Relaxed crystal structures

HfMoTc2 (Fm-3m), relaxed in r2SCAN+rVV10:
{"group": "Fm-3m", "cell": {"a": 6.326}, "sites": [["Hf", "4a", 0, 0, 0], ["Mo", "4b", 0.5, 0.5, 0.5], ["Tc", "8c", 0.25, 0.25, 0.25]]}

Zr2MoRh (Fm-3m), relaxed in r2SCAN+rVV10:
{"group": "Fm-3m", "cell": {"a": 6.566}, "sites": [["Rh", "4a", 0, 0, 0], ["Mo", "4b", 0.5, 0.5, 0.5], ["Zr", "8c", 0.25, 0.25, 0.25]]}

Hf2MoPd (Fm-3m), relaxed in r2SCAN+rVV10:
{"group": "Fm-3m", "cell": {"a": 6.56}, "sites": [["Pd", "4a", 0, 0, 0], ["Mo", "4b", 0.5, 0.5, 0.5], ["Hf", "8c", 0.25, 0.25, 0.25]]}

Hf3Mo (Fm-3m), relaxed in r2SCAN+rVV10:
{"group": "Fm-3m", "cell": {"a": 6.806}, "sites": [["Hf", "4a", 0, 0, 0], ["Mo", "4b", 0.5, 0.5, 0.5], ["Hf", "8c", 0.25, 0.25, 0.25]]}

Ta2MoSn (Fm-3m), relaxed in r2SCAN+rVV10:
{"group": "Fm-3m", "cell": {"a": 6.578}, "sites": [["Sn", "4a", 0, 0, 0], ["Mo", "4b", 0.5, 0.5, 0.5], ["Ta", "8c", 0.25, 0.25, 0.25]]}

Ta2MoAu (Fm-3m), relaxed in r2SCAN+rVV10:
{"group": "Fm-3m", "cell": {"a": 6.481}, "sites": [["Au", "4a", 0, 0, 0], ["Mo", "4b", 0.5, 0.5, 0.5], ["Ta", "8c", 0.25, 0.25, 0.25]]}

LuMoRu2 (Fm-3m), relaxed in r2SCAN+rVV10:
{"group": "Fm-3m", "cell": {"a": 6.35}, "sites": [["Lu", "4a", 0, 0, 0], ["Mo", "4b", 0.5, 0.5, 0.5], ["Ru", "8c", 0.25, 0.25, 0.25]]}

ScMoRu2 (Fm-3m), relaxed in r2SCAN+rVV10:
{"group": "Fm-3m", "cell": {"a": 6.24}, "sites": [["Sc", "4a", 0, 0, 0], ["Mo", "4b", 0.5, 0.5, 0.5], ["Ru", "8c", 0.25, 0.25, 0.25]]}

Zr2MoTc (Fm-3m), relaxed in r2SCAN+rVV10:
{"group": "Fm-3m", "cell": {"a": 6.587}, "sites": [["Tc", "4a", 0, 0, 0], ["Mo", "4b", 0.5, 0.5, 0.5], ["Zr", "8c", 0.25, 0.25, 0.25]]}

ZrMoRu2 (I4/mmm), relaxed in r2SCAN+rVV10:
{"group": "I4/mmm", "cell": {"a": 4.335, "c": 6.738}, "sites": [["Zr", "2a", 0, 0, 0], ["Mo", "2b", 0, 0, 0.5], ["Ru", "4d", 0, 0.5, 0.25]]}
